Relaxed point defects in BaBeH2F2 (Pnma)

Each is one defect in a periodic cell, named by the atoms that it adds and removes. Nearby atoms may have rearranged, and its site needn't be the most stable one. Unless it was free, the lattice is the bulk crystal's, which may come from another functional.

One Ba vacancy (Ba15Be16F32H32), relaxed in r2SCAN:
95
Lattice="-8.7042 0 6.9887 8.7042 0 6.9887 0 10.5002 -20.966" pbc="T T T"
F -0.712 10.305 -19.691
Ba -1.602 8.931 -15.016
H 2.902 9.175 -13.704
H 5.311 9.209 -13.072
H -3.326 9.081 -12.977
F -0.663 7.913 -12.712
Be 3.922 9.206 -12.66
F -0.731 10.394 -12.681
Be -4.769 9.099 -12.642
Be -0.438 9.163 -11.766
F -5.026 10.332 -11.755
F -5.024 7.875 -11.653
F 3.679 7.97 -11.709
F 3.681 10.443 -11.732
H 0.967 9.179 -11.389
H -7.828 8.854 -11.321
H -1.443 9.087 -10.723
H 7.194 9.101 -10.732
H 1.431 6.464 -10.263
H -0.94 6.487 -9.453
Ba -6.008 9.279 -9.479
Ba 2.751 9.231 -9.356
Be 0.495 6.528 -9.16
F 5.009 7.736 -9.155
F -3.585 7.793 -9.132
Be -3.946 6.521 -8.31
Be 4.77 6.456 -8.251
F -7.923 7.783 -8.315
F 0.766 7.792 -8.283
F 0.792 5.32 -8.181
H -5.365 6.525 -8.048
Ba -1.541 9.232 -8.047
H 3.393 6.402 -7.855
H -3.054 6.348 -7.154
H 5.82 6.479 -7.219
H 3.053 8.91 -6.773
Ba -7.008 6.679 -5.961
Ba 1.645 6.617 -5.876
F -0.793 7.849 -5.764
F -0.743 5.173 -5.688
Be -0.514 3.909 -4.768
F -5.096 5.149 -4.77
F 3.65 5.146 -4.788
Be -0.466 9.083 -4.81
Ba -2.745 6.576 -4.479
Ba 6.007 6.589 -4.547
H 0.897 3.825 -4.423
H -1.527 3.975 -3.728
H 1.419 6.355 -3.253
H -0.957 6.545 -2.495
Ba -6.029 3.831 -2.403
Ba 2.7 3.947 -2.449
F 5.092 5.306 -2.29
F -3.648 5.246 -2.211
Be 0.469 6.495 -2.178
F 0.682 2.598 -1.422
F 0.703 5.312 -1.181
Ba 7.165 4.144 -1.056
Ba -1.584 3.866 -1.026
H -2.901 1.303 -0.272
H 3.15 4.02 0.098
H -5.715 3.802 0.237
H -3.321 3.884 1.022
F -0.685 2.742 1.299
F 7.853 2.703 1.283
Be -4.75 3.878 1.329
F -0.553 5.186 1.435
Be 3.072 3.858 1.492
H 1.522 3.929 1.958
Be -0.055 3.867 2.111
F 3.71 2.706 2.223
Ba -2.611 1.228 2.271
F -5.02 2.654 2.271
Ba 5.905 1.191 2.429
H -0.397 3.835 3.524
H -7.097 1.286 3.769
H 1.03 1.282 3.762
H 7.823 1.262 4.25
F -3.394 2.576 4.628
F 5.079 0.036 4.771
Be -8.203 1.299 4.751
H -1.326 1.269 4.848
F 5.05 2.521 4.763
F -3.506 0.092 4.866
Be 0.293 1.28 4.965
Be -2.859 1.365 5.39
Be 4.791 1.283 5.675
F 0.591 0.024 5.819
F 0.607 2.513 5.858
H 3.371 1.259 6.033
H -5.311 1.269 6.546
H -6.053 1.214 6.599
H -2.747 1.55 6.773
Ba 1.594 1.321 8.148
F 0.712 0.035 12.604
